Relaxed structures from a DFT study of an adlayer of N(CH3)2 on Si-terminated tetragonal MoSi2(112)

They can include metastable forms and reference structures, such as a clean host or a free molecule. Learned potentials proposed many of the starting structures, and made any amorphous part.

A slab (C2H6Mo24NSi60), relaxed in rev-vdW-DF2 with the first 48 atoms held:
93
Lattice="12.8556 0 0 -3.222 9.6417 0 0 0 25" pbc="T T F"
Si 3.178 3.18 6
Si 9.606 3.18 6
Si -0.039 6.394 6
Si 6.389 6.394 6
Si 3.172 9.608 6
Si 9.6 9.608 6
Si 5.609 2.397 6.673
Si 12.036 2.397 6.673
Si 2.392 5.611 6.673
Si 8.82 5.611 6.673
Si -0.825 8.825 6.673
Si 5.603 8.825 6.673
Mo 1.581 1.583 7.321
Mo 8.009 1.583 7.321
Mo 4.793 4.797 7.321
Mo 11.22 4.797 7.321
Mo 1.576 8.011 7.321
Mo 8.004 8.011 7.321
Si 3.982 0.769 7.968
Si 10.41 0.769 7.968
Si 0.765 3.983 7.968
Si 7.193 3.983 7.968
Si 3.977 7.197 7.968
Si 10.404 7.197 7.968
Si 3.196 3.199 8.641
Si 9.624 3.199 8.641
Si -0.02 6.413 8.641
Si 6.407 6.413 8.641
Si 3.191 9.627 8.641
Si 9.619 9.627 8.641
Mo 5.597 2.385 9.289
Mo 12.024 2.385 9.289
Mo 2.38 5.599 9.289
Mo 8.808 5.599 9.289
Mo -0.836 8.813 9.289
Mo 5.591 8.813 9.289
Si 1.57 1.571 9.937
Si 7.997 1.571 9.937
Si 4.781 4.785 9.937
Si 11.209 4.785 9.937
Si 1.564 7.999 9.937
Si 7.992 7.999 9.937
Si 4 0.787 10.609
Si 10.428 0.787 10.609
Si 0.784 4.001 10.609
Si 7.212 4.001 10.609
Si 3.995 7.215 10.609
Si 10.423 7.215 10.609
Mo 3.19 3.19 11.261
Mo 9.615 3.189 11.256
Mo -0.021 6.401 11.256
Mo 6.4 6.403 11.259
Mo 3.185 9.62 11.26
Mo 9.608 9.623 11.258
Si 5.608 2.406 11.845
Si 12.035 2.407 11.844
Si 2.388 5.62 11.847
Si -0.82 8.833 11.842
Si 5.603 8.833 11.847
Si 8.828 5.614 11.857
Si 1.584 1.572 12.731
Si 8.025 1.572 12.729
Si 4.801 4.784 12.723
Si 1.582 8 12.735
Si 8.018 7.988 12.744
Si 11.215 4.789 12.773
Mo 4.024 0.809 13.171
Mo 10.451 0.807 13.169
Mo 0.807 4.019 13.165
Mo 7.238 4.027 13.174
Mo -2.414 7.227 13.151
Mo 4.018 7.234 13.164
Si 9.636 3.178 13.844
Si 3.216 3.148 13.859
Si 6.423 6.347 13.855
Si -0.006 6.369 13.856
Si 3.217 9.573 13.856
Si 9.633 9.58 13.855
Si -0.662 2.343 14.318
Si 5.836 2.302 14.306
Si 2.602 5.517 14.317
Si 5.844 8.704 14.316
Si -0.675 8.759 14.301
Si 9.011 5.58 14.501
N 8.942 5.61 16.228
H 7.649 3.952 16.379
H 10.214 7.279 16.38
C 8.135 4.698 17.022
C 9.625 6.615 17.026
H 7.344 5.246 17.571
H 8.898 7.232 17.589
H 8.761 4.169 17.764
H 10.306 6.14 17.756

A slab (C2H6Mo24NSi60), relaxed in rev-vdW-DF2 with the first 48 atoms held:
93
Lattice="12.8556 0 0 -3.222 9.6417 0 0 0 25" pbc="T T F"
Si 3.178 3.18 6
Si 9.606 3.18 6
Si -0.039 6.394 6
Si 6.389 6.394 6
Si 3.172 9.608 6
Si 9.6 9.608 6
Si 5.609 2.397 6.673
Si 12.036 2.397 6.673
Si 2.392 5.611 6.673
Si 8.82 5.611 6.673
Si -0.825 8.825 6.673
Si 5.603 8.825 6.673
Mo 1.581 1.583 7.321
Mo 8.009 1.583 7.321
Mo 4.793 4.797 7.321
Mo 11.22 4.797 7.321
Mo 1.576 8.011 7.321
Mo 8.004 8.011 7.321
Si 3.982 0.769 7.968
Si 10.41 0.769 7.968
Si 0.765 3.983 7.968
Si 7.193 3.983 7.968
Si 3.977 7.197 7.968
Si 10.404 7.197 7.968
Si 3.196 3.199 8.641
Si 9.624 3.199 8.641
Si -0.02 6.413 8.641
Si 6.407 6.413 8.641
Si 3.191 9.627 8.641
Si 9.619 9.627 8.641
Mo 5.597 2.385 9.289
Mo 12.024 2.385 9.289
Mo 2.38 5.599 9.289
Mo 8.808 5.599 9.289
Mo -0.836 8.813 9.289
Mo 5.591 8.813 9.289
Si 1.57 1.571 9.937
Si 7.997 1.571 9.937
Si 4.781 4.785 9.937
Si 11.209 4.785 9.937
Si 1.564 7.999 9.937
Si 7.992 7.999 9.937
Si 4 0.787 10.609
Si 10.428 0.787 10.609
Si 0.784 4.001 10.609
Si 7.212 4.001 10.609
Si 3.995 7.215 10.609
Si 10.423 7.215 10.609
Mo 3.185 3.195 11.257
Mo 9.618 3.192 11.26
Mo -0.03 6.404 11.256
Mo 6.402 6.404 11.261
Mo 3.19 9.615 11.256
Mo 9.611 9.617 11.259
Si 5.613 2.405 11.841
Si 12.037 2.405 11.847
Si 2.391 5.621 11.845
Si 8.819 5.62 11.845
Si 5.599 8.834 11.847
Si -0.816 8.827 11.856
Si 1.595 1.561 12.744
Si 8.015 1.573 12.736
Si 4.795 4.787 12.732
Si 11.237 4.787 12.729
Si 8.012 7.998 12.724
Si 1.569 8.004 12.776
Mo 4.019 0.8 13.151
Mo 10.451 0.807 13.165
Mo 0.807 4.021 13.168
Mo 7.235 4.023 13.171
Mo -2.405 7.241 13.175
Mo 4.018 7.233 13.165
Si -0.011 6.394 13.845
Si 9.65 3.146 13.856
Si 3.21 3.155 13.855
Si 6.427 6.363 13.859
Si 3.205 9.584 13.855
Si 9.633 9.565 13.853
Si -0.583 2.281 14.318
Si 5.753 2.335 14.301
Si 9.047 5.516 14.306
Si 2.54 5.565 14.318
Si 5.81 8.732 14.317
Si -0.649 8.809 14.502
N -0.715 8.841 16.228
H 3.864 0.801 16.379
H -2.095 7.256 16.379
C 3.255 0.157 17.027
C -1.551 7.959 17.025
H 2.571 0.8 17.613
H -2.293 8.539 17.606
H -0.939 7.378 17.739
H 0.703 9.28 17.737

A slab (C2H6Mo24NSi60), relaxed in rev-vdW-DF2 with the first 48 atoms held:
93
Lattice="12.8556 0 0 -3.222 9.6417 0 0 0 25" pbc="T T F"
Si 3.178 3.18 6
Si 9.606 3.18 6
Si -0.039 6.394 6
Si 6.389 6.394 6
Si 3.172 9.608 6
Si 9.6 9.608 6
Si 5.609 2.397 6.673
Si 12.036 2.397 6.673
Si 2.392 5.611 6.673
Si 8.82 5.611 6.673
Si -0.825 8.825 6.673
Si 5.603 8.825 6.673
Mo 1.581 1.583 7.321
Mo 8.009 1.583 7.321
Mo 4.793 4.797 7.321
Mo 11.22 4.797 7.321
Mo 1.576 8.011 7.321
Mo 8.004 8.011 7.321
Si 3.982 0.769 7.968
Si 10.41 0.769 7.968
Si 0.765 3.983 7.968
Si 7.193 3.983 7.968
Si 3.977 7.197 7.968
Si 10.404 7.197 7.968
Si 3.196 3.199 8.641
Si 9.624 3.199 8.641
Si -0.02 6.413 8.641
Si 6.407 6.413 8.641
Si 3.191 9.627 8.641
Si 9.619 9.627 8.641
Mo 5.597 2.385 9.289
Mo 12.024 2.385 9.289
Mo 2.38 5.599 9.289
Mo 8.808 5.599 9.289
Mo -0.836 8.813 9.289
Mo 5.591 8.813 9.289
Si 1.57 1.571 9.937
Si 7.997 1.571 9.937
Si 4.781 4.785 9.937
Si 11.209 4.785 9.937
Si 1.564 7.999 9.937
Si 7.992 7.999 9.937
Si 4 0.787 10.609
Si 10.428 0.787 10.609
Si 0.784 4.001 10.609
Si 7.212 4.001 10.609
Si 3.995 7.215 10.609
Si 10.423 7.215 10.609
Mo 3.185 3.195 11.258
Mo 9.618 3.192 11.26
Mo -0.029 6.404 11.256
Mo 6.401 6.404 11.261
Mo 3.19 9.615 11.256
Mo 9.611 9.616 11.259
Si 5.613 2.405 11.842
Si 12.036 2.405 11.847
Si 2.391 5.621 11.845
Si 8.819 5.62 11.845
Si 5.599 8.834 11.847
Si -0.816 8.827 11.856
Si 1.595 1.561 12.744
Si 8.015 1.573 12.736
Si 4.795 4.786 12.732
Si 11.237 4.786 12.729
Si 8.012 7.998 12.724
Si 1.57 8.003 12.775
Mo 4.019 0.799 13.151
Mo 10.451 0.807 13.165
Mo 0.807 4.02 13.168
Mo 7.235 4.023 13.171
Mo -2.405 7.241 13.175
Mo 4.018 7.233 13.165
Si -0.01 6.393 13.845
Si 9.65 3.146 13.856
Si 3.21 3.154 13.855
Si 6.427 6.363 13.859
Si 3.205 9.584 13.855
Si 9.634 9.564 13.853
Si -0.582 2.28 14.317
Si 5.754 2.335 14.301
Si 9.047 5.516 14.306
Si 2.542 5.563 14.318
Si 5.811 8.732 14.317
Si -0.646 8.805 14.501
N -0.709 8.83 16.228
H 3.87 0.789 16.384
H -2.084 7.24 16.374
C 3.265 0.14 17.031
C -1.539 7.94 17.022
H 2.584 0.777 17.626
H -2.28 8.514 17.611
H -0.922 7.355 17.729
H 0.718 9.257 17.732

A slab (C2H6Mo24NSi60), relaxed in rev-vdW-DF2 with the first 48 atoms held:
93
Lattice="12.8556 0 0 -3.222 9.6417 0 0 0 25" pbc="T T F"
Si 3.178 3.18 6
Si 9.606 3.18 6
Si -0.039 6.394 6
Si 6.389 6.394 6
Si 3.172 9.608 6
Si 9.6 9.608 6
Si 5.609 2.397 6.673
Si 12.036 2.397 6.673
Si 2.392 5.611 6.673
Si 8.82 5.611 6.673
Si -0.825 8.825 6.673
Si 5.603 8.825 6.673
Mo 1.581 1.583 7.321
Mo 8.009 1.583 7.321
Mo 4.793 4.797 7.321
Mo 11.22 4.797 7.321
Mo 1.576 8.011 7.321
Mo 8.004 8.011 7.321
Si 3.982 0.769 7.968
Si 10.41 0.769 7.968
Si 0.765 3.983 7.968
Si 7.193 3.983 7.968
Si 3.977 7.197 7.968
Si 10.404 7.197 7.968
Si 3.196 3.199 8.641
Si 9.624 3.199 8.641
Si -0.02 6.413 8.641
Si 6.407 6.413 8.641
Si 3.191 9.627 8.641
Si 9.619 9.627 8.641
Mo 5.597 2.385 9.289
Mo 12.024 2.385 9.289
Mo 2.38 5.599 9.289
Mo 8.808 5.599 9.289
Mo -0.836 8.813 9.289
Mo 5.591 8.813 9.289
Si 1.57 1.571 9.937
Si 7.997 1.571 9.937
Si 4.781 4.785 9.937
Si 11.209 4.785 9.937
Si 1.564 7.999 9.937
Si 7.992 7.999 9.937
Si 4 0.787 10.609
Si 10.428 0.787 10.609
Si 0.784 4.001 10.609
Si 7.212 4.001 10.609
Si 3.995 7.215 10.609
Si 10.423 7.215 10.609
Mo 3.19 3.19 11.261
Mo 9.615 3.19 11.256
Mo -0.021 6.401 11.256
Mo 6.4 6.403 11.259
Mo 3.185 9.62 11.26
Mo 9.608 9.623 11.258
Si 5.608 2.406 11.845
Si 12.035 2.407 11.844
Si 2.388 5.62 11.847
Si -0.82 8.833 11.842
Si 5.603 8.833 11.847
Si 8.828 5.614 11.857
Si 1.584 1.572 12.731
Si 8.025 1.572 12.729
Si 4.801 4.784 12.723
Si 1.582 8 12.735
Si 8.018 7.988 12.744
Si 11.215 4.789 12.774
Mo 4.023 0.809 13.171
Mo 10.451 0.807 13.168
Mo 0.807 4.019 13.165
Mo 7.239 4.027 13.175
Mo -2.414 7.227 13.151
Mo 4.018 7.235 13.164
Si 9.636 3.179 13.844
Si 3.216 3.148 13.859
Si 6.423 6.349 13.854
Si -0.006 6.37 13.855
Si 3.217 9.574 13.856
Si 9.633 9.58 13.855
Si -0.663 2.344 14.318
Si 5.835 2.303 14.307
Si 2.6 5.518 14.317
Si 5.842 8.706 14.317
Si -0.676 8.76 14.301
Si 9.007 5.584 14.501
N 8.941 5.611 16.228
H 7.61 3.984 16.378
H 10.26 7.244 16.381
C 8.115 4.717 17.021
C 9.655 6.594 17.027
H 7.34 5.282 17.574
H 8.948 7.229 17.595
H 8.73 4.17 17.76
H 10.325 6.097 17.753

A slab (C2H6Mo24NSi60), relaxed in rev-vdW-DF2 with the first 48 atoms held:
93
Lattice="12.8556 0 0 -3.222 9.6417 0 0 0 25" pbc="T T F"
Si 3.178 3.18 6
Si 9.606 3.18 6
Si -0.039 6.394 6
Si 6.389 6.394 6
Si 3.172 9.608 6
Si 9.6 9.608 6
Si 5.609 2.397 6.673
Si 12.036 2.397 6.673
Si 2.392 5.611 6.673
Si 8.82 5.611 6.673
Si -0.825 8.825 6.673
Si 5.603 8.825 6.673
Mo 1.581 1.583 7.321
Mo 8.009 1.583 7.321
Mo 4.793 4.797 7.321
Mo 11.22 4.797 7.321
Mo 1.576 8.011 7.321
Mo 8.004 8.011 7.321
Si 3.982 0.769 7.968
Si 10.41 0.769 7.968
Si 0.765 3.983 7.968
Si 7.193 3.983 7.968
Si 3.977 7.197 7.968
Si 10.404 7.197 7.968
Si 3.196 3.199 8.641
Si 9.624 3.199 8.641
Si -0.02 6.413 8.641
Si 6.407 6.413 8.641
Si 3.191 9.627 8.641
Si 9.619 9.627 8.641
Mo 5.597 2.385 9.289
Mo 12.024 2.385 9.289
Mo 2.38 5.599 9.289
Mo 8.808 5.599 9.289
Mo -0.836 8.813 9.289
Mo 5.591 8.813 9.289
Si 1.57 1.571 9.937
Si 7.997 1.571 9.937
Si 4.781 4.785 9.937
Si 11.209 4.785 9.937
Si 1.564 7.999 9.937
Si 7.992 7.999 9.937
Si 4 0.787 10.609
Si 10.428 0.787 10.609
Si 0.784 4.001 10.609
Si 7.212 4.001 10.609
Si 3.995 7.215 10.609
Si 10.423 7.215 10.609
Mo 3.185 3.195 11.258
Mo 9.618 3.192 11.26
Mo -0.029 6.404 11.257
Mo 6.401 6.404 11.261
Mo 3.19 9.615 11.256
Mo 9.611 9.617 11.259
Si 5.613 2.405 11.842
Si 12.036 2.405 11.847
Si 2.39 5.621 11.844
Si 8.819 5.62 11.845
Si 5.599 8.834 11.847
Si -0.817 8.828 11.857
Si 1.596 1.56 12.744
Si 8.015 1.572 12.736
Si 4.796 4.786 12.731
Si 11.236 4.786 12.73
Si 8.011 7.998 12.723
Si 1.571 8.004 12.771
Mo 4.02 0.799 13.151
Mo 10.45 0.807 13.164
Mo 0.807 4.021 13.169
Mo 7.234 4.023 13.171
Mo -2.406 7.24 13.174
Mo 4.018 7.233 13.165
Si -0.008 6.392 13.844
Si 9.65 3.146 13.856
Si 3.211 3.152 13.855
Si 6.427 6.362 13.859
Si 3.205 9.583 13.856
Si 9.633 9.561 13.855
Si -0.579 2.276 14.316
Si 5.757 2.332 14.301
Si 9.045 5.518 14.307
Si 2.549 5.557 14.318
Si 5.811 8.732 14.317
Si -0.631 8.792 14.501
N -0.71 8.827 16.227
H 3.77 0.865 16.379
H -1.98 7.153 16.38
C 3.164 0.214 17.022
C -1.529 7.924 17.018
H 2.418 0.84 17.547
H -2.347 8.472 17.526
H -0.919 7.427 17.795
H 0.602 9.401 17.785

A slab (C4H12Mo24N2Si60), relaxed in rev-vdW-DF2 with the first 48 atoms held:
102
Lattice="12.8556 0 0 -3.222 9.6417 0 0 0 25" pbc="T T F"
Si 3.178 3.18 6
Si 9.606 3.18 6
Si -0.039 6.394 6
Si 6.389 6.394 6
Si 3.172 9.608 6
Si 9.6 9.608 6
Si 5.609 2.397 6.673
Si 12.036 2.397 6.673
Si 2.392 5.611 6.673
Si 8.82 5.611 6.673
Si -0.825 8.825 6.673
Si 5.603 8.825 6.673
Mo 1.581 1.583 7.321
Mo 8.009 1.583 7.321
Mo 4.793 4.797 7.321
Mo 11.22 4.797 7.321
Mo 1.576 8.011 7.321
Mo 8.004 8.011 7.321
Si 3.982 0.769 7.968
Si 10.41 0.769 7.968
Si 0.765 3.983 7.968
Si 7.193 3.983 7.968
Si 3.977 7.197 7.968
Si 10.404 7.197 7.968
Si 3.196 3.199 8.641
Si 9.624 3.199 8.641
Si -0.02 6.413 8.641
Si 6.407 6.413 8.641
Si 3.191 9.627 8.641
Si 9.619 9.627 8.641
Mo 5.597 2.385 9.289
Mo 12.024 2.385 9.289
Mo 2.38 5.599 9.289
Mo 8.808 5.599 9.289
Mo -0.836 8.813 9.289
Mo 5.591 8.813 9.289
Si 1.57 1.571 9.937
Si 7.997 1.571 9.937
Si 4.781 4.785 9.937
Si 11.209 4.785 9.937
Si 1.564 7.999 9.937
Si 7.992 7.999 9.937
Si 4 0.787 10.609
Si 10.428 0.787 10.609
Si 0.784 4.001 10.609
Si 7.212 4.001 10.609
Si 3.995 7.215 10.609
Si 10.423 7.215 10.609
Mo 3.196 3.188 11.255
Mo 9.616 3.19 11.253
Mo -0.023 6.407 11.254
Mo 6.402 6.406 11.259
Mo 3.186 9.62 11.259
Mo 9.607 9.623 11.252
Si 5.604 2.409 11.845
Si 2.394 5.619 11.841
Si -0.819 8.833 11.838
Si 5.603 8.836 11.843
Si 12.043 2.403 11.851
Si 8.827 5.615 11.857
Si 8.02 1.57 12.725
Si 4.793 4.786 12.733
Si 1.575 8.004 12.735
Si 8.024 7.987 12.743
Si 1.568 1.578 12.769
Si 11.22 4.779 12.786
Mo 0.8 4.01 13.149
Mo 4.021 0.806 13.17
Mo 10.454 0.813 13.175
Mo 7.236 4.024 13.17
Mo -2.414 7.224 13.152
Mo 4.017 7.235 13.167
Si 9.626 3.163 13.831
Si 9.611 9.607 13.842
Si 3.201 3.158 13.855
Si 6.425 6.343 13.855
Si -0.019 6.379 13.852
Si 3.209 9.571 13.858
Si 5.823 2.309 14.303
Si 2.516 5.563 14.297
Si 5.853 8.709 14.296
Si -0.762 8.828 14.296
Si -0.706 2.427 14.494
Si 9.045 5.543 14.496
N -0.761 2.446 16.225
N 8.99 5.562 16.228
H 10.778 0.809 16.374
H 7.797 3.833 16.387
H 0.535 4.097 16.375
H 10.175 7.294 16.374
C 11.275 1.547 17.018
C -0.075 3.45 17.021
C 8.204 4.633 17.02
C 9.589 6.624 17.018
H 7.353 5.146 17.512
H 8.813 7.226 17.532
H 10.493 2.105 17.569
H -0.8 4.086 17.565
H 11.893 1.008 17.761
H 0.588 2.975 17.768
H 8.826 4.175 17.812
H 10.259 6.206 17.793

A slab (C4H12Mo24N2Si60), relaxed in rev-vdW-DF2 with the first 48 atoms held:
102
Lattice="12.8556 0 0 -3.222 9.6417 0 0 0 25" pbc="T T F"
Si 3.178 3.18 6
Si 9.606 3.18 6
Si -0.039 6.394 6
Si 6.389 6.394 6
Si 3.172 9.608 6
Si 9.6 9.608 6
Si 5.609 2.397 6.673
Si 12.036 2.397 6.673
Si 2.392 5.611 6.673
Si 8.82 5.611 6.673
Si -0.825 8.825 6.673
Si 5.603 8.825 6.673
Mo 1.581 1.583 7.321
Mo 8.009 1.583 7.321
Mo 4.793 4.797 7.321
Mo 11.22 4.797 7.321
Mo 1.576 8.011 7.321
Mo 8.004 8.011 7.321
Si 3.982 0.769 7.968
Si 10.41 0.769 7.968
Si 0.765 3.983 7.968
Si 7.193 3.983 7.968
Si 3.977 7.197 7.968
Si 10.404 7.197 7.968
Si 3.196 3.199 8.641
Si 9.624 3.199 8.641
Si -0.02 6.413 8.641
Si 6.407 6.413 8.641
Si 3.191 9.627 8.641
Si 9.619 9.627 8.641
Mo 5.597 2.385 9.289
Mo 12.024 2.385 9.289
Mo 2.38 5.599 9.289
Mo 8.808 5.599 9.289
Mo -0.836 8.813 9.289
Mo 5.591 8.813 9.289
Si 1.57 1.571 9.937
Si 7.997 1.571 9.937
Si 4.781 4.785 9.937
Si 11.209 4.785 9.937
Si 1.564 7.999 9.937
Si 7.992 7.999 9.937
Si 4 0.787 10.609
Si 10.428 0.787 10.609
Si 0.784 4.001 10.609
Si 7.212 4.001 10.609
Si 3.995 7.215 10.609
Si 10.423 7.215 10.609
Mo 3.196 3.188 11.255
Mo 9.615 3.19 11.253
Mo -0.023 6.407 11.253
Mo 6.402 6.406 11.258
Mo 3.186 9.62 11.26
Mo 9.607 9.623 11.252
Si 5.604 2.41 11.844
Si 2.394 5.62 11.841
Si -0.819 8.833 11.838
Si 5.602 8.836 11.843
Si 12.044 2.402 11.851
Si 8.827 5.615 11.856
Si 8.02 1.571 12.725
Si 4.793 4.786 12.733
Si 1.574 8.004 12.736
Si 8.023 7.988 12.743
Si 1.567 1.578 12.771
Si 11.218 4.78 12.788
Mo 0.799 4.01 13.148
Mo 4.022 0.807 13.17
Mo 10.454 0.813 13.175
Mo 7.236 4.025 13.171
Mo -2.415 7.224 13.152
Mo 4.017 7.235 13.167
Si 9.625 3.165 13.831
Si 9.608 9.608 13.844
Si 3.2 3.158 13.854
Si 6.423 6.346 13.854
Si -0.019 6.38 13.852
Si 3.208 9.57 13.858
Si 5.826 2.306 14.302
Si 2.516 5.563 14.297
Si 5.851 8.71 14.297
Si -0.766 8.832 14.296
Si -0.721 2.442 14.494
Si 9.032 5.556 14.496
N -0.767 2.456 16.225
N 8.979 5.575 16.228
H 10.692 0.885 16.372
H 7.706 3.904 16.385
H 0.603 4.045 16.376
H 10.241 7.252 16.375
C 11.248 1.578 17.02
C -0.013 3.407 17.024
C 8.174 4.665 17.024
C 9.648 6.592 17.022
H 10.516 2.161 17.611
H -0.693 4.057 17.608
H 7.37 5.208 17.557
H 8.914 7.212 17.573
H 11.858 0.984 17.727
H 0.652 2.884 17.737
H 8.798 4.154 17.782
H 10.324 6.128 17.765

A slab (C4H12Mo24N2Si60), relaxed in rev-vdW-DF2 with the first 48 atoms held:
102
Lattice="12.8556 0 0 -3.222 9.6417 0 0 0 25" pbc="T T F"
Si 3.178 3.18 6
Si 9.606 3.18 6
Si -0.039 6.394 6
Si 6.389 6.394 6
Si 3.172 9.608 6
Si 9.6 9.608 6
Si 5.609 2.397 6.673
Si 12.036 2.397 6.673
Si 2.392 5.611 6.673
Si 8.82 5.611 6.673
Si -0.825 8.825 6.673
Si 5.603 8.825 6.673
Mo 1.581 1.583 7.321
Mo 8.009 1.583 7.321
Mo 4.793 4.797 7.321
Mo 11.22 4.797 7.321
Mo 1.576 8.011 7.321
Mo 8.004 8.011 7.321
Si 3.982 0.769 7.968
Si 10.41 0.769 7.968
Si 0.765 3.983 7.968
Si 7.193 3.983 7.968
Si 3.977 7.197 7.968
Si 10.404 7.197 7.968
Si 3.196 3.199 8.641
Si 9.624 3.199 8.641
Si -0.02 6.413 8.641
Si 6.407 6.413 8.641
Si 3.191 9.627 8.641
Si 9.619 9.627 8.641
Mo 5.597 2.385 9.289
Mo 12.024 2.385 9.289
Mo 2.38 5.599 9.289
Mo 8.808 5.599 9.289
Mo -0.836 8.813 9.289
Mo 5.591 8.813 9.289
Si 1.57 1.571 9.937
Si 7.997 1.571 9.937
Si 4.781 4.785 9.937
Si 11.209 4.785 9.937
Si 1.564 7.999 9.937
Si 7.992 7.999 9.937
Si 4 0.787 10.609
Si 10.428 0.787 10.609
Si 0.784 4.001 10.609
Si 7.212 4.001 10.609
Si 3.995 7.215 10.609
Si 10.423 7.215 10.609
Mo 3.193 3.193 11.253
Mo 9.618 3.192 11.259
Mo -0.032 6.409 11.253
Mo 6.403 6.407 11.26
Mo 3.19 9.616 11.255
Mo 9.61 9.618 11.253
Si 5.611 2.405 11.841
Si 2.398 5.619 11.839
Si 8.819 5.622 11.843
Si 5.599 8.837 11.845
Si 12.043 2.401 11.858
Si -0.818 8.831 11.852
Si 8.01 1.572 12.732
Si 4.792 4.79 12.734
Si 11.24 4.773 12.744
Si 8.014 7.998 12.726
Si 1.581 1.565 12.785
Si 1.564 8.006 12.768
Mo 4.016 0.796 13.149
Mo 10.452 0.81 13.169
Mo 0.803 4.011 13.153
Mo 7.233 4.021 13.167
Mo -2.407 7.24 13.175
Mo 4.016 7.234 13.17
Si -0.026 6.393 13.842
Si 9.622 9.589 13.831
Si 9.641 3.128 13.856
Si 3.199 3.163 13.852
Si 6.425 6.357 13.858
Si 3.196 9.584 13.855
Si 5.737 2.345 14.297
Si 9.07 5.494 14.297
Si 2.464 5.606 14.297
Si 5.819 8.736 14.303
Si -0.588 2.324 14.496
Si -0.703 8.847 14.494
N -0.652 2.35 16.228
N -0.771 8.876 16.224
H 11.053 0.592 16.394
H 3.709 0.914 16.372
H 0.488 4.112 16.371
H -2.052 7.211 16.378
C 3.091 0.272 17.015
C 11.423 1.416 17.02
C -0.096 3.44 17.013
C -1.597 7.981 17.016
H 2.337 0.908 17.519
H 10.547 1.914 17.481
H -0.897 4.031 17.499
H -2.414 8.535 17.52
H 12.038 0.992 17.836
H 0.566 3.05 17.809
H -0.994 7.482 17.797
H 0.516 9.47 17.795

A slab (C4H12Mo24N2Si60), relaxed in rev-vdW-DF2 with the first 48 atoms held:
102
Lattice="12.8556 0 0 -3.222 9.6417 0 0 0 25" pbc="T T F"
Si 3.178 3.18 6
Si 9.606 3.18 6
Si -0.039 6.394 6
Si 6.389 6.394 6
Si 3.172 9.608 6
Si 9.6 9.608 6
Si 5.609 2.397 6.673
Si 12.036 2.397 6.673
Si 2.392 5.611 6.673
Si 8.82 5.611 6.673
Si -0.825 8.825 6.673
Si 5.603 8.825 6.673
Mo 1.581 1.583 7.321
Mo 8.009 1.583 7.321
Mo 4.793 4.797 7.321
Mo 11.22 4.797 7.321
Mo 1.576 8.011 7.321
Mo 8.004 8.011 7.321
Si 3.982 0.769 7.968
Si 10.41 0.769 7.968
Si 0.765 3.983 7.968
Si 7.193 3.983 7.968
Si 3.977 7.197 7.968
Si 10.404 7.197 7.968
Si 3.196 3.199 8.641
Si 9.624 3.199 8.641
Si -0.02 6.413 8.641
Si 6.407 6.413 8.641
Si 3.191 9.627 8.641
Si 9.619 9.627 8.641
Mo 5.597 2.385 9.289
Mo 12.024 2.385 9.289
Mo 2.38 5.599 9.289
Mo 8.808 5.599 9.289
Mo -0.836 8.813 9.289
Mo 5.591 8.813 9.289
Si 1.57 1.571 9.937
Si 7.997 1.571 9.937
Si 4.781 4.785 9.937
Si 11.209 4.785 9.937
Si 1.564 7.999 9.937
Si 7.992 7.999 9.937
Si 4 0.787 10.609
Si 10.428 0.787 10.609
Si 0.784 4.001 10.609
Si 7.212 4.001 10.609
Si 3.995 7.215 10.609
Si 10.423 7.215 10.609
Mo 6.409 6.4 11.249
Mo 3.194 3.192 11.261
Mo 9.613 3.195 11.258
Mo -0.028 6.406 11.261
Mo 3.181 9.624 11.262
Mo 9.62 9.616 11.255
Si 5.607 2.406 11.842
Si 12.044 2.405 11.847
Si 8.818 5.62 11.843
Si -0.83 8.838 11.844
Si 2.393 5.618 11.876
Si 5.609 8.827 11.864
Si 1.591 1.571 12.74
Si 8.029 1.558 12.738
Si 4.805 4.794 12.735
Si 11.224 4.784 12.718
Si 1.595 7.987 12.732
Si 8 8.005 12.759
Mo 10.447 0.8 13.145
Mo 4.019 7.223 13.141
Mo 4.022 0.81 13.174
Mo 0.8 4.014 13.154
Mo 7.235 4.018 13.172
Mo -2.412 7.23 13.164
Si 3.21 3.172 13.838
Si 6.407 6.377 13.831
Si 9.645 3.144 13.852
Si 0.003 6.324 13.86
Si 3.221 9.53 13.866
Si 9.629 9.575 13.855
Si -0.65 2.33 14.306
Si 5.849 2.262 14.297
Si 8.987 5.545 14.309
Si -0.567 8.684 14.297
Si 2.697 5.501 14.507
Si 5.837 8.737 14.498
N 2.483 5.55 16.238
N 5.9 8.723 16.23
H 9.886 1.04 16.331
H 2.625 7.654 16.293
H 2.231 3.472 16.519
H 5.097 6.781 16.46
C 2.185 6.827 16.871
H 1.09 6.999 16.937
C 9.668 0.191 16.993
C 1.946 4.425 16.987
H 0.837 4.458 17.043
C 5.586 7.567 17.053
H 6.504 7.143 17.505
H 7.384 9.544 17.506
H 8.948 0.524 17.764
H 2.595 6.855 17.896
H 4.905 7.849 17.876
H 2.343 4.436 18.017
